Relaxed structures from a DFT study of these cases:
- interstitial Cu in Cu (Fm-3m)
- Cu vacancy in Cu (Fm-3m)

They can include metastable forms and reference structures, such as a clean host or a free molecule. Learned potentials proposed many of the starting structures, and made any amorphous part.

A periodic cell (Cu109), relaxed in r2SCAN:
109
Lattice="-10.727 0 0 0 0 -10.727 0 -10.727 0" pbc="T T T"
Cu -0.001 -10.648 -10.65
Cu -0.001 -7.231 -10.65
Cu -9.678 -8.939 -8.941
Cu -7.173 -8.939 -8.941
Cu -3.556 -8.939 -8.941
Cu -1.052 -8.939 -8.942
Cu -5.364 -7.149 -8.942
Cu -8.791 -6.895 -8.942
Cu -1.937 -6.894 -8.941
Cu -7.079 -5.288 -8.942
Cu -3.65 -5.287 -8.942
Cu -0.001 -5.339 -8.942
Cu -8.929 -3.576 -8.942
Cu -5.364 -3.575 -8.941
Cu -1.799 -3.575 -8.941
Cu -7.079 -1.863 -8.942
Cu -3.649 -1.864 -8.941
Cu 0 -1.812 -8.941
Cu -8.792 -0.256 -8.942
Cu -1.936 -0.257 -8.941
Cu -5.364 -0.002 -8.942
Cu -0.001 -10.648 -7.233
Cu -5.364 -8.939 -7.151
Cu -0.001 -7.23 -7.233
Cu -7.12 -7.121 -7.125
Cu -3.609 -7.122 -7.124
Cu -8.942 -5.333 -7.118
Cu -5.364 -5.345 -7.127
Cu -1.787 -5.333 -7.118
Cu -7.15 -3.576 -7.126
Cu -3.579 -3.576 -7.125
Cu -0.001 -3.576 -7.147
Cu -8.941 -1.819 -7.118
Cu -5.364 -1.806 -7.127
Cu -1.787 -1.818 -7.117
Cu -7.12 -0.029 -7.124
Cu -3.608 -0.029 -7.124
Cu -8.791 -8.94 -6.897
Cu -1.937 -8.939 -6.897
Cu -0.001 -5.375 -5.378
Cu -0.001 -1.776 -5.378
Cu -7.079 -8.939 -5.29
Cu -3.65 -8.939 -5.29
Cu -0.001 -8.939 -5.341
Cu -8.941 -7.115 -5.335
Cu -5.364 -7.125 -5.347
Cu -1.787 -7.115 -5.335
Cu -7.155 -5.347 -5.349
Cu -3.574 -5.347 -5.349
Cu -8.953 -3.576 -5.349
Cu -5.364 -3.576 -5.348
Cu -1.776 -3.576 -5.349
Cu -7.155 -1.805 -5.349
Cu -3.574 -1.805 -5.349
Cu -8.941 -0.036 -5.335
Cu -5.364 -0.026 -5.347
Cu -1.787 -0.036 -5.335
Cu -8.929 -8.939 -3.578
Cu -5.364 -8.939 -3.578
Cu -1.799 -8.939 -3.578
Cu -7.149 -7.123 -3.578
Cu -3.579 -7.123 -3.578
Cu -0.001 -7.145 -3.578
Cu -8.953 -5.347 -3.578
Cu -5.364 -5.345 -3.578
Cu -1.776 -5.347 -3.578
Cu -7.161 -3.576 -3.578
Cu -3.568 -3.576 -3.578
Cu -0.001 -3.576 -3.578
Cu -8.953 -1.805 -3.578
Cu -5.364 -1.806 -3.578
Cu -1.776 -1.805 -3.578
Cu -7.15 -0.029 -3.578
Cu -3.579 -0.029 -3.578
Cu -0.001 -0.006 -3.578
Cu -7.079 -8.939 -1.866
Cu -3.65 -8.939 -1.866
Cu -0.001 -8.939 -1.815
Cu -8.941 -7.116 -1.821
Cu -5.364 -7.125 -1.809
Cu -1.788 -7.115 -1.821
Cu -0.001 -5.376 -1.778
Cu -7.155 -5.346 -1.807
Cu -3.574 -5.346 -1.807
Cu -8.953 -3.576 -1.807
Cu -5.364 -3.575 -1.808
Cu -1.776 -3.576 -1.807
Cu -7.155 -1.805 -1.807
Cu -3.574 -1.805 -1.807
Cu -0.001 -1.776 -1.778
Cu -8.941 -0.036 -1.82
Cu -5.364 -0.027 -1.809
Cu -1.787 -0.036 -1.821
Cu -8.792 -8.939 -0.258
Cu -1.937 -8.939 -0.26
Cu -5.364 -8.939 -0.005
Cu -7.12 -7.122 -0.033
Cu -3.608 -7.122 -0.032
Cu -8.941 -5.333 -0.039
Cu -5.364 -5.345 -0.029
Cu -1.787 -5.333 -0.038
Cu -7.149 -3.576 -0.031
Cu -3.579 -3.575 -0.031
Cu -0.001 -3.576 -0.009
Cu -8.942 -1.818 -0.038
Cu -5.364 -1.807 -0.029
Cu -1.787 -1.818 -0.039
Cu -7.12 -0.03 -0.032
Cu -3.609 -0.029 -0.032
